Relaxed structures from a DFT study of Mg at the Σ5 (001) twist grain boundary in bcc Mo

They can include metastable forms and reference structures, such as a clean host or a free molecule. Learned potentials proposed many of the starting structures, and made any amorphous part.

A periodic cell (MgMo163), relaxed in r2SCAN with the first 32 atoms held:
164
Lattice="9.9636 0 0 0 9.9636 0 -1.9842 1.9842 26.1971" pbc="T T T"
Mo 8.542 0.077 0
Mo 5.398 1.915 0
Mo 3.56 5.059 0
Mo 0.416 6.897 0
Mo 2.547 2.244 0.391
Mo 6.412 4.729 0.389
Mo 7.529 7.226 0.391
Mo 1.431 9.711 0.389
Mo 3.637 0.346 1.726
Mo 0.344 1.646 1.73
Mo 8.619 5.328 1.726
Mo 5.326 6.629 1.73
Mo 7.367 2.426 1.924
Mo 4.48 3.487 1.946
Mo 1.596 4.55 1.923
Mo 2.384 7.408 1.924
Mo 9.462 8.469 1.946
Mo 6.578 9.532 1.923
Mo 4.986 2.981 24.251
Mo 1.066 5.079 24.274
Mo 3.925 5.868 24.273
Mo 0.004 7.963 24.251
Mo 6.049 10.062 24.274
Mo -1.057 10.85 24.273
Mo 1.845 2.138 24.471
Mo -1.837 3.827 24.467
Mo 6.827 7.12 24.471
Mo 3.145 8.81 24.467
Mo 6.228 4.914 25.808
Mo -1.239 6.03 25.807
Mo 1.246 9.896 25.808
Mo 3.743 11.012 25.807
Mo 8.488 0.496 3.414
Mo 5.455 1.498 3.407
Mo 2.482 2.454 3.397
Mo 9.464 3.487 3.408
Mo 6.479 4.521 3.394
Mo 3.504 5.477 3.416
Mo 0.475 6.48 3.41
Mo 7.466 7.433 3.397
Mo 4.481 8.468 3.404
Mo 1.496 9.503 3.394
Mo 3.485 0.487 4.942
Mo 0.492 1.505 4.948
Mo 8.47 5.471 4.948
Mo 5.477 6.486 4.941
Mo 7.468 2.492 4.981
Mo 4.48 3.485 5.001
Mo 1.496 4.483 4.992
Mo 2.488 7.469 4.989
Mo 9.466 8.468 4.999
Mo 6.481 9.464 4.993
Mo 5.474 1.494 6.529
Mo 2.49 2.494 6.546
Mo 9.464 3.484 6.544
Mo 6.469 4.487 6.538
Mo 0.488 6.475 6.547
Mo 7.468 7.472 6.542
Mo 4.486 8.472 6.528
Mo 1.489 9.469 6.542
Mo 8.469 10.456 6.547
Mo 3.484 5.483 6.556
Mo 0.484 1.495 8.099
Mo 7.476 2.49 8.1
Mo 1.491 4.492 8.149
Mo 8.457 5.489 8.104
Mo 5.474 6.472 8.09
Mo 2.5 7.475 8.116
Mo 3.476 10.463 8.092
Mo 4.482 3.473 8.152
Mo -0.491 8.456 8.152
Mo 6.478 9.469 8.155
Mo 5.45 1.533 9.611
Mo 4.494 8.459 9.638
Mo 2.473 2.532 9.705
Mo -0.492 3.487 9.686
Mo 6.454 4.49 9.675
Mo 3.478 5.428 9.712
Mo 0.505 6.479 9.681
Mo 7.494 7.498 9.697
Mo 1.47 9.466 9.681
Mo 8.473 10.42 9.694
Mo 0.492 1.496 11.145
Mo 5.5 6.482 11.139
Mo 7.562 2.516 11.168
Mo 8.363 5.387 11.169
Mo 2.629 7.548 11.173
Mo 3.35 10.394 11.168
Mo 4.676 3.298 11.387
Mo 1.32 4.66 11.376
Mo -0.32 8.297 11.368
Mg 6.145 9.751 11.541
Mo 2.415 2.762 12.691
Mo 3.567 5.201 12.691
Mo 7.455 7.686 12.739
Mo 8.572 10.205 12.725
Mo -0.4 3.04 13.106
Mo 6.369 4.936 13.118
Mo 4.661 7.935 13.22
Mo 1.355 9.919 13.157
Mo 6.764 2.082 13.511
Mo -0.747 5.909 13.468
Mo 1.786 7.032 13.463
Mo 4.174 10.934 13.493
Mo 4.846 3.125 14.849
Mo 1.153 4.846 14.832
Mo -0.105 8.081 14.843
Mo 6.098 9.847 14.832
Mo 1.932 1.899 15.025
Mo 7.985 3.983 15.04
Mo 4.055 6.066 15.029
Mo 6.941 6.878 15.025
Mo 3.005 8.964 15.026
Mo -0.924 11.042 15.027
Mo 6.946 1.988 16.51
Mo 0.005 3.007 16.51
Mo 2.998 3.982 16.509
Mo 5.993 4.957 16.52
Mo -0.946 5.976 16.503
Mo 1.968 6.968 16.5
Mo 4.984 7.99 16.524
Mo 7.979 8.963 16.484
Mo 1.014 9.936 16.518
Mo 4.026 10.958 16.512
Mo -0.003 7.969 18.047
Mo 5.996 9.959 18.049
Mo 2.001 1.985 18.096
Mo 4.98 2.988 18.053
Mo 7.981 3.98 18.101
Mo 1.012 4.976 18.053
Mo 3.995 5.977 18.09
Mo 6.983 6.967 18.094
Mo 2.996 8.962 18.1
Mo -0.987 10.957 18.087
Mo 6.977 1.99 19.645
Mo 2.996 3.977 19.649
Mo 1.998 6.972 19.642
Mo 7.978 8.96 19.64
Mo 0.005 2.986 19.652
Mo 5.99 4.975 19.658
Mo -0.988 5.975 19.651
Mo 4.989 7.968 19.655
Mo 1.006 9.956 19.659
Mo 3.992 10.955 19.652
Mo 4.989 2.986 21.199
Mo 1.003 4.982 21.205
Mo 3.992 5.97 21.212
Mo 0.007 7.966 21.197
Mo 5.986 9.964 21.205
Mo -0.989 10.951 21.211
Mo 1.99 1.989 21.252
Mo 7.988 3.977 21.254
Mo 6.973 6.971 21.252
Mo 3.007 8.96 21.254
Mo 6.978 2.007 22.781
Mo 0.005 2.983 22.789
Mo 2.998 3.958 22.787
Mo 6.023 4.982 22.802
Mo -1.027 5.967 22.799
Mo 1.996 6.989 22.78
Mo 4.988 7.966 22.79
Mo 7.98 8.94 22.783
Mo 1.04 9.962 22.802
Mo 3.953 10.949 22.798

A periodic cell (MgMo163), relaxed in r2SCAN with the first 32 atoms held:
164
Lattice="9.9636 0 0 0 9.9636 0 -1.9842 1.9842 26.1971" pbc="T T T"
Mo 8.542 0.077 0
Mo 5.398 1.915 0
Mo 3.56 5.059 0
Mo 0.416 6.897 0
Mo 2.547 2.244 0.391
Mo 6.412 4.729 0.389
Mo 7.529 7.226 0.391
Mo 1.431 9.711 0.389
Mo 3.637 0.346 1.726
Mo 0.344 1.646 1.73
Mo 8.619 5.328 1.726
Mo 5.326 6.629 1.73
Mo 7.367 2.426 1.924
Mo 4.48 3.487 1.946
Mo 1.596 4.55 1.923
Mo 2.384 7.408 1.924
Mo 9.462 8.469 1.946
Mo 6.578 9.532 1.923
Mo 4.986 2.981 24.251
Mo 1.066 5.079 24.274
Mo 3.925 5.868 24.273
Mo 0.004 7.963 24.251
Mo 6.049 10.062 24.274
Mo -1.057 10.85 24.273
Mo 1.845 2.138 24.471
Mo -1.837 3.827 24.467
Mo 6.827 7.12 24.471
Mo 3.145 8.81 24.467
Mo 6.228 4.914 25.808
Mo -1.239 6.03 25.807
Mo 1.246 9.896 25.808
Mo 3.743 11.012 25.807
Mo 8.487 0.494 3.413
Mo 5.456 1.497 3.411
Mo 2.483 2.454 3.396
Mo 9.463 3.486 3.405
Mo 6.481 4.523 3.393
Mo 3.507 5.475 3.412
Mo 0.475 6.48 3.411
Mo 7.464 7.436 3.395
Mo 4.481 8.466 3.406
Mo 1.498 9.504 3.392
Mo 3.487 0.489 4.945
Mo 5.475 6.487 4.942
Mo 0.494 1.503 4.955
Mo 7.468 2.489 4.986
Mo 4.482 3.488 5.004
Mo 1.497 4.482 4.991
Mo 8.468 5.468 4.952
Mo 2.486 7.474 4.992
Mo 9.464 8.467 4.998
Mo 6.481 9.463 4.997
Mo 8.471 0.497 6.546
Mo 2.489 2.486 6.538
Mo -0.492 3.485 6.532
Mo 6.48 4.485 6.539
Mo 7.468 7.478 6.545
Mo 4.477 8.469 6.544
Mo 1.487 9.47 6.528
Mo 5.476 1.495 6.555
Mo 3.491 5.469 6.553
Mo 0.494 6.476 6.554
Mo 0.495 1.495 8.141
Mo 7.471 2.492 8.109
Mo 1.496 4.502 8.143
Mo 8.465 5.474 8.106
Mo 5.478 6.477 8.098
Mo 2.492 7.477 8.113
Mo -0.5 8.447 8.145
Mo 6.474 9.472 8.148
Mo 3.485 10.46 8.101
Mo 4.485 3.478 8.15
Mo -0.491 3.516 9.644
Mo 1.486 9.435 9.637
Mo 5.479 1.494 9.695
Mo 2.526 2.545 9.666
Mo 6.454 4.481 9.685
Mo 3.486 5.451 9.701
Mo 0.497 6.475 9.697
Mo 7.473 7.497 9.698
Mo 4.505 8.469 9.691
Mo 8.431 10.403 9.671
Mg 0.5 1.493 11.183
Mo 7.615 2.531 11.168
Mo 8.37 5.413 11.178
Mo 5.48 6.476 11.164
Mo 2.587 7.535 11.177
Mo 3.345 10.419 11.167
Mo 4.644 3.35 11.364
Mo 1.358 4.609 11.364
Mo -0.361 8.337 11.362
Mo 6.318 9.6 11.367
Mo 2.479 2.746 12.709
Mo 3.559 5.242 12.715
Mo 7.402 7.708 12.712
Mo 8.487 10.202 12.712
Mo 6.439 4.871 13.078
Mo 4.518 8.083 13.068
Mo -0.449 3.154 13.167
Mo 1.429 9.811 13.191
Mo 6.724 2.043 13.486
Mo -0.747 5.934 13.489
Mo 1.748 7.015 13.488
Mo 4.24 10.905 13.488
Mo 4.828 3.145 14.823
Mo 1.143 4.824 14.828
Mo -0.141 8.118 14.835
Mo 6.137 9.799 14.818
Mo 1.921 1.881 15
Mo 4.057 6.082 15.026
Mo 6.906 6.864 15.024
Mo -0.923 11.063 15.003
Mo 7.961 3.986 15.056
Mo 3.002 8.962 15.054
Mo 6.938 1.975 16.491
Mo -0.004 3.006 16.514
Mo 2.989 3.982 16.509
Mo 5.979 4.958 16.522
Mo -0.957 5.984 16.498
Mo 1.957 6.962 16.495
Mo 4.986 7.988 16.517
Mo 7.976 8.963 16.509
Mo 1.004 9.941 16.52
Mo 4.026 10.97 16.494
Mo 4.973 2.987 18.041
Mo 1.008 4.974 18.047
Mo -0.009 7.971 18.044
Mo 5.99 9.958 18.045
Mo 1.995 1.982 18.087
Mo 7.974 3.981 18.104
Mo 3.99 5.973 18.086
Mo 6.976 6.968 18.093
Mo 2.992 8.961 18.103
Mo -0.993 10.96 18.079
Mo 6.974 1.99 19.638
Mo 2.991 3.977 19.645
Mo -0.993 5.972 19.649
Mo 1.993 6.972 19.64
Mo 7.976 8.959 19.645
Mo 3.989 10.956 19.647
Mo 0.002 2.985 19.651
Mo 5.984 4.973 19.659
Mo 4.985 7.969 19.654
Mo 1.004 9.956 19.657
Mo 1.987 1.988 21.248
Mo 4.986 2.985 21.195
Mo 0.999 4.981 21.203
Mo 3.987 5.968 21.21
Mo 6.969 6.971 21.25
Mo 0.004 7.967 21.196
Mo 5.981 9.964 21.203
Mo -0.994 10.951 21.208
Mo 7.985 3.977 21.255
Mo 3.004 8.958 21.254
Mo 6.975 2.007 22.779
Mo 0.004 2.982 22.788
Mo 2.996 3.957 22.785
Mo 6.019 4.98 22.801
Mo -1.03 5.966 22.797
Mo 1.994 6.988 22.779
Mo 4.986 7.965 22.79
Mo 7.978 8.939 22.785
Mo 1.038 9.962 22.8
Mo 3.952 10.948 22.797

A slab (MgMo163), relaxed in r2SCAN with the first 32 atoms held:
164
Lattice="9.9636 0 0 0 9.9636 0 0 0 38.3" pbc="T T F"
Mo 6.091 0.108 15.738
Mo 8.925 0.887 15.743
Mo 5.013 2.987 15.703
Mo 1.109 5.09 15.738
Mo 3.943 5.869 15.743
Mo 0.031 7.969 15.703
Mo 1.841 2.189 15.95
Mo 8.189 3.787 15.952
Mo 6.823 7.171 15.95
Mo 3.207 8.769 15.952
Mo 3.747 1.057 17.239
Mo 6.282 4.921 17.241
Mo 8.729 6.039 17.239
Mo 1.3 9.903 17.241
Mo 6.525 2.136 17.725
Mo 3.495 3.86 17.706
Mo 1.543 7.118 17.725
Mo 8.477 8.842 17.706
Mo 9.441 1.721 18.032
Mo 0.591 4.265 18.031
Mo 4.458 6.703 18.032
Mo 5.572 9.247 18.031
Mo 1.653 2.368 19.405
Mo 8.374 3.621 19.4
Mo 6.635 7.35 19.405
Mo 3.392 8.603 19.4
Mo 7.506 0.505 19.589
Mo 4.61 1.551 19.585
Mo 5.417 4.436 19.588
Mo 2.524 5.487 19.589
Mo 9.592 6.533 19.585
Mo 0.435 9.418 19.588
Mg 5.94 0.038 6.07
Mo 2.273 1.885 6.504
Mo 4.794 3.09 6.519
Mo 8.159 3.938 6.54
Mo 0.86 5.124 6.511
Mo 4.171 5.835 6.527
Mo 0.282 7.87 6.508
Mo 2.822 9.07 6.531
Mo 8.914 0.985 6.565
Mo 6.926 7.059 6.559
Mo 1.002 0.023 7.944
Mo 7.039 2.004 7.928
Mo 0.041 2.986 7.91
Mo 6.034 4.98 7.928
Mo 8.98 5.979 7.939
Mo 5.021 7.949 7.927
Mo 7.997 8.968 7.915
Mo 4.012 1 7.997
Mo 3.002 4.002 7.956
Mo 2.044 6.967 7.96
Mo 6.011 0.003 9.489
Mo 5.021 2.987 9.54
Mo 4.037 5.979 9.545
Mo 0.022 7.982 9.523
Mo 8.993 1 9.555
Mo 2.026 1.994 9.557
Mo 8.006 3.973 9.558
Mo 1.024 4.989 9.553
Mo 7.006 6.979 9.562
Mo 3.026 8.964 9.56
Mo 4.015 0.996 11.124
Mo 7.004 1.991 11.095
Mo 0.027 2.988 11.093
Mo 3.022 3.978 11.105
Mo 6.019 4.982 11.106
Mo 8.997 5.987 11.107
Mo 2.038 6.976 11.105
Mo 5.02 7.979 11.094
Mo 7.999 8.972 11.09
Mo 1.032 9.961 11.11
Mo 6.014 0.008 12.659
Mo 9.003 0.989 12.681
Mo 2.019 1.998 12.72
Mo 5.015 2.993 12.668
Mo 8.018 3.978 12.72
Mo 1.027 4.995 12.677
Mo 4.022 5.971 12.672
Mo 6.996 6.976 12.725
Mo 0.031 7.969 12.658
Mo 3.031 8.965 12.724
Mo 7.006 2.012 14.228
Mo 0.034 2.99 14.222
Mo 3.025 3.966 14.232
Mo 2.024 6.994 14.232
Mo 5.016 7.973 14.22
Mo 8.009 8.947 14.227
Mo 1.072 0.008 14.261
Mo 3.976 0.989 14.263
Mo 6.053 4.99 14.261
Mo 8.961 5.971 14.26
Mo 2.523 0.504 21.052
Mo 9.501 1.537 21.055
Mo 6.527 2.493 21.066
Mo 3.5 3.496 21.064
Mo 0.528 4.455 21.055
Mo 7.505 5.486 21.052
Mo 4.519 6.518 21.054
Mo 1.545 7.475 21.066
Mo 8.482 8.478 21.064
Mo 5.511 9.437 21.055
Mo 1.528 2.488 22.621
Mo 8.499 3.503 22.622
Mo 6.51 7.47 22.621
Mo 3.518 8.485 22.622
Mo 7.503 0.505 22.658
Mo 4.518 1.502 22.659
Mo 5.509 4.49 22.658
Mo 2.522 5.487 22.658
Mo 9.499 6.484 22.659
Mo 0.527 9.472 22.658
Mo 2.521 0.503 24.197
Mo 9.497 1.506 24.197
Mo 6.511 2.498 24.196
Mo 3.518 3.491 24.203
Mo 0.531 4.49 24.197
Mo 7.503 5.485 24.197
Mo 4.515 6.488 24.197
Mo 1.53 7.48 24.196
Mo 8.5 8.473 24.203
Mo 5.513 9.472 24.196
Mo 7.502 0.508 25.804
Mo 4.522 1.503 25.803
Mo 1.528 2.497 25.782
Mo 8.497 3.492 25.796
Mo 5.512 4.489 25.803
Mo 2.52 5.49 25.804
Mo 9.504 6.485 25.803
Mo 6.51 7.479 25.782
Mo 3.515 8.474 25.796
Mo 0.53 9.471 25.803
Mo 2.522 0.495 27.345
Mo 9.487 1.502 27.342
Mo 6.509 2.498 27.317
Mo 3.529 3.493 27.345
Mo 0.53 4.501 27.341
Mo 7.503 5.477 27.345
Mo 4.505 6.484 27.342
Mo 1.527 7.48 27.318
Mo 8.511 8.475 27.345
Mo 5.512 9.483 27.341
Mo 1.526 2.497 28.9
Mo 6.508 7.479 28.9
Mo 7.484 0.514 28.982
Mo 4.525 1.522 28.984
Mo 8.493 3.476 28.983
Mo 5.532 4.482 28.982
Mo 2.502 5.496 28.982
Mo 9.507 6.504 28.984
Mo 3.511 8.457 28.983
Mo 0.55 9.463 28.982
Mo 6.51 2.5 30.324
Mo 1.528 7.482 30.324
Mo 2.536 0.636 30.422
Mo 9.626 1.488 30.421
Mo 3.389 3.509 30.424
Mo 0.516 4.362 30.42
Mo 7.518 5.618 30.422
Mo 4.644 6.47 30.421
Mo 8.37 8.491 30.424
Mo 5.497 9.344 30.42
Mo 1.526 2.5 31.806
Mo 6.507 7.482 31.806

A slab (MgMo163), relaxed in r2SCAN with the first 32 atoms held:
164
Lattice="9.9636 0 0 0 9.9636 0 0 0 38.3" pbc="T T F"
Mo 6.091 0.108 15.738
Mo 8.925 0.887 15.743
Mo 5.013 2.987 15.703
Mo 1.109 5.09 15.738
Mo 3.943 5.869 15.743
Mo 0.031 7.969 15.703
Mo 1.841 2.189 15.95
Mo 8.189 3.787 15.952
Mo 6.823 7.171 15.95
Mo 3.207 8.769 15.952
Mo 3.747 1.057 17.239
Mo 6.282 4.921 17.241
Mo 8.729 6.039 17.239
Mo 1.3 9.903 17.241
Mo 6.525 2.136 17.725
Mo 3.495 3.86 17.706
Mo 1.543 7.118 17.725
Mo 8.477 8.842 17.706
Mo 9.441 1.721 18.032
Mo 0.591 4.265 18.031
Mo 4.458 6.703 18.032
Mo 5.572 9.247 18.031
Mo 1.653 2.368 19.405
Mo 8.374 3.621 19.4
Mo 6.635 7.35 19.405
Mo 3.392 8.603 19.4
Mo 7.506 0.505 19.589
Mo 4.61 1.551 19.585
Mo 5.417 4.436 19.588
Mo 2.524 5.487 19.589
Mo 9.592 6.533 19.585
Mo 0.435 9.418 19.588
Mg 3.055 9.042 6.071
Mo 6.096 0.217 6.521
Mo 8.869 0.849 6.528
Mo 2.12 2.197 6.529
Mo 4.901 2.746 6.504
Mo 8.136 4.151 6.516
Mo 0.913 4.737 6.506
Mo 6.95 6.816 6.537
Mo 4.014 6.074 6.56
Mo 0.119 8.04 6.559
Mo 3.04 4.013 7.942
Mo 6.004 4.976 7.919
Mo 9.001 5.996 7.941
Mo 2.025 6.985 7.916
Mo 5.024 7.938 7.924
Mo 7.999 8.945 7.919
Mo 1.001 9.959 7.932
Mo 4.021 1 7.995
Mo 7.022 2.011 7.95
Mo 0.021 2.97 7.958
Mo 9.004 0.975 9.544
Mo 5.012 2.987 9.541
Mo 1.037 4.995 9.526
Mo 0.037 7.973 9.548
Mo 3.021 8.965 9.5
Mo 6.01 9.961 9.543
Mo 2.02 1.991 9.56
Mo 8.006 3.988 9.562
Mo 4.024 5.983 9.554
Mo 6.996 6.972 9.557
Mo 4.012 0.995 11.124
Mo 7.001 1.996 11.104
Mo 0.029 2.974 11.106
Mo 3.021 3.984 11.099
Mo 6.014 4.986 11.106
Mo 9.004 5.977 11.108
Mo 2.03 6.986 11.091
Mo 5.012 7.972 11.095
Mo 8.005 8.96 11.093
Mo 1.038 9.959 11.106
Mo 6.01 0.008 12.675
Mo 9.003 0.986 12.671
Mo 2.017 1.997 12.725
Mo 5.015 2.985 12.663
Mo 8.015 3.981 12.725
Mo 1.027 4.992 12.666
Mo 4.021 5.966 12.678
Mo 6.994 6.975 12.719
Mo 0.03 7.972 12.669
Mo 3.031 8.959 12.707
Mo 7.004 2.011 14.232
Mo 0.032 2.989 14.226
Mo 3.024 3.964 14.23
Mo 2.024 6.993 14.227
Mo 5.014 7.971 14.221
Mo 8.007 8.946 14.23
Mo 1.07 0.006 14.259
Mo 3.977 0.986 14.263
Mo 6.052 4.992 14.259
Mo 8.96 5.967 14.261
Mo 2.522 0.504 21.051
Mo 9.501 1.537 21.054
Mo 6.526 2.493 21.066
Mo 3.499 3.496 21.064
Mo 0.528 4.455 21.055
Mo 7.504 5.486 21.051
Mo 4.519 6.518 21.055
Mo 1.544 7.476 21.066
Mo 8.481 8.478 21.064
Mo 5.51 9.437 21.055
Mo 1.528 2.488 22.621
Mo 8.499 3.503 22.622
Mo 6.51 7.47 22.621
Mo 3.517 8.484 22.622
Mo 7.503 0.505 22.658
Mo 4.517 1.502 22.658
Mo 5.509 4.49 22.658
Mo 2.521 5.487 22.658
Mo 9.499 6.484 22.658
Mo 0.527 9.472 22.658
Mo 2.521 0.503 24.197
Mo 9.496 1.506 24.196
Mo 6.511 2.498 24.196
Mo 3.517 3.491 24.203
Mo 0.531 4.49 24.196
Mo 7.503 5.484 24.197
Mo 4.514 6.488 24.197
Mo 1.529 7.48 24.196
Mo 8.499 8.473 24.203
Mo 5.513 9.471 24.196
Mo 7.501 0.508 25.804
Mo 4.522 1.503 25.802
Mo 1.528 2.497 25.782
Mo 8.497 3.492 25.795
Mo 5.511 4.489 25.802
Mo 2.52 5.49 25.804
Mo 9.504 6.485 25.802
Mo 6.51 7.479 25.782
Mo 3.515 8.474 25.795
Mo 0.529 9.47 25.802
Mo 2.521 0.495 27.344
Mo 9.487 1.502 27.342
Mo 6.509 2.498 27.317
Mo 3.529 3.493 27.344
Mo 0.53 4.501 27.341
Mo 7.503 5.477 27.344
Mo 4.505 6.484 27.342
Mo 1.527 7.479 27.317
Mo 8.511 8.475 27.345
Mo 5.511 9.483 27.341
Mo 1.526 2.497 28.899
Mo 6.508 7.478 28.899
Mo 7.484 0.514 28.982
Mo 4.525 1.522 28.984
Mo 8.492 3.475 28.982
Mo 5.531 4.481 28.982
Mo 2.502 5.496 28.982
Mo 9.506 6.504 28.984
Mo 3.51 8.457 28.982
Mo 0.549 9.463 28.982
Mo 6.509 2.5 30.324
Mo 1.528 7.481 30.324
Mo 2.535 0.635 30.422
Mo 9.626 1.488 30.421
Mo 3.388 3.509 30.423
Mo 0.515 4.362 30.419
Mo 7.517 5.617 30.422
Mo 4.644 6.47 30.421
Mo 8.37 8.491 30.423
Mo 5.497 9.344 30.419
Mo 1.525 2.5 31.805
Mo 6.507 7.482 31.805

A slab (MgMo163), relaxed in r2SCAN with the first 32 atoms held:
164
Lattice="9.9636 0 0 0 9.9636 0 0 0 38.3" pbc="T T F"
Mo 6.091 0.108 15.738
Mo 8.925 0.887 15.743
Mo 5.013 2.987 15.703
Mo 1.109 5.09 15.738
Mo 3.943 5.869 15.743
Mo 0.031 7.969 15.703
Mo 1.841 2.189 15.95
Mo 8.189 3.787 15.952
Mo 6.823 7.171 15.95
Mo 3.207 8.769 15.952
Mo 3.747 1.057 17.239
Mo 6.282 4.921 17.241
Mo 8.729 6.039 17.239
Mo 1.3 9.903 17.241
Mo 6.525 2.136 17.725
Mo 3.495 3.86 17.706
Mo 1.543 7.118 17.725
Mo 8.477 8.842 17.706
Mo 9.441 1.721 18.032
Mo 0.591 4.265 18.031
Mo 4.458 6.703 18.032
Mo 5.572 9.247 18.031
Mo 1.653 2.368 19.405
Mo 8.374 3.621 19.4
Mo 6.635 7.35 19.405
Mo 3.392 8.603 19.4
Mo 7.506 0.505 19.589
Mo 4.61 1.551 19.585
Mo 5.417 4.436 19.588
Mo 2.524 5.487 19.589
Mo 9.592 6.533 19.585
Mo 0.435 9.418 19.588
Mg 8.927 1.028 6.069
Mo 5.805 0.098 6.526
Mo 5.26 2.873 6.503
Mo 7.789 4.077 6.524
Mo 1.177 4.921 6.539
Mo 3.853 6.117 6.511
Mo 7.146 6.831 6.532
Mo 3.271 8.865 6.51
Mo 1.931 1.971 6.568
Mo 9.92 8.054 6.558
Mo 3.99 1.012 7.945
Mo 0.063 2.995 7.927
Mo 3.029 3.979 7.912
Mo 9.021 5.968 7.926
Mo 2.002 6.973 7.934
Mo 8.01 8.937 7.93
Mo 1.017 9.96 7.918
Mo 7.002 1.993 7.993
Mo 5.993 4.996 7.957
Mo 5.032 7.956 7.958
Mo 9 0.989 9.49
Mo 5.016 2.986 9.541
Mo 1.028 4.968 9.549
Mo 0.029 7.969 9.549
Mo 3.011 8.97 9.536
Mo 6.011 9.96 9.548
Mo 2.016 1.995 9.565
Mo 8.008 3.979 9.556
Mo 4.013 5.973 9.551
Mo 7.023 6.975 9.557
Mo 1.024 0.003 11.1
Mo 4.01 0.992 11.109
Mo 7.006 1.992 11.112
Mo 0.03 2.982 11.095
Mo 3.017 3.979 11.092
Mo 6.013 4.973 11.117
Mo 8.998 5.976 11.108
Mo 2.025 6.981 11.097
Mo 5.028 7.965 11.104
Mo 8.008 8.968 11.094
Mo 6.006 0.009 12.677
Mo 9.004 0.983 12.66
Mo 2.015 1.994 12.725
Mo 5.018 2.986 12.665
Mo 8.014 3.98 12.724
Mo 1.032 4.984 12.673
Mo 4.019 5.968 12.678
Mo 6.998 6.979 12.719
Mo 0.032 7.966 12.67
Mo 3.03 8.96 12.711
Mo 7.005 2.012 14.233
Mo 0.033 2.987 14.222
Mo 3.024 3.964 14.227
Mo 2.025 6.995 14.231
Mo 5.013 7.967 14.224
Mo 8.006 8.947 14.227
Mo 1.07 0.007 14.258
Mo 3.978 0.983 14.26
Mo 6.054 4.988 14.263
Mo 8.959 5.97 14.261
Mo 2.523 0.504 21.051
Mo 9.501 1.537 21.054
Mo 6.526 2.494 21.066
Mo 3.5 3.496 21.064
Mo 0.528 4.455 21.055
Mo 7.505 5.486 21.052
Mo 4.519 6.518 21.055
Mo 1.545 7.475 21.066
Mo 8.481 8.478 21.064
Mo 5.511 9.436 21.055
Mo 1.528 2.488 22.621
Mo 8.5 3.503 22.622
Mo 6.51 7.47 22.621
Mo 3.518 8.485 22.622
Mo 7.503 0.505 22.658
Mo 4.518 1.502 22.658
Mo 5.509 4.49 22.658
Mo 2.522 5.487 22.658
Mo 9.499 6.484 22.658
Mo 0.527 9.472 22.658
Mo 2.521 0.503 24.197
Mo 9.497 1.507 24.197
Mo 6.512 2.498 24.196
Mo 3.518 3.492 24.203
Mo 0.531 4.49 24.196
Mo 7.503 5.485 24.197
Mo 4.515 6.488 24.197
Mo 1.53 7.48 24.196
Mo 8.5 8.473 24.203
Mo 5.513 9.472 24.196
Mo 7.502 0.509 25.804
Mo 4.522 1.503 25.803
Mo 1.528 2.498 25.782
Mo 8.498 3.493 25.796
Mo 5.512 4.489 25.803
Mo 2.52 5.49 25.804
Mo 9.504 6.485 25.803
Mo 6.51 7.479 25.782
Mo 3.516 8.475 25.796
Mo 0.53 9.471 25.802
Mo 2.522 0.496 27.345
Mo 9.487 1.503 27.342
Mo 6.509 2.498 27.318
Mo 3.53 3.494 27.345
Mo 0.531 4.502 27.341
Mo 7.504 5.478 27.345
Mo 4.506 6.485 27.342
Mo 1.528 7.48 27.317
Mo 8.511 8.476 27.345
Mo 5.512 9.484 27.341
Mo 1.527 2.497 28.899
Mo 6.509 7.479 28.899
Mo 7.485 0.515 28.982
Mo 4.526 1.523 28.984
Mo 8.493 3.476 28.983
Mo 5.532 4.482 28.982
Mo 2.503 5.497 28.982
Mo 9.507 6.505 28.984
Mo 3.511 8.458 28.983
Mo 0.55 9.464 28.982
Mo 6.51 2.501 30.324
Mo 1.528 7.482 30.324
Mo 2.536 0.637 30.422
Mo 9.627 1.489 30.421
Mo 3.389 3.51 30.424
Mo 0.516 4.363 30.42
Mo 7.518 5.619 30.422
Mo 4.645 6.471 30.421
Mo 8.371 8.492 30.424
Mo 5.498 9.345 30.42
Mo 1.527 2.502 31.806
Mo 6.508 7.483 31.806
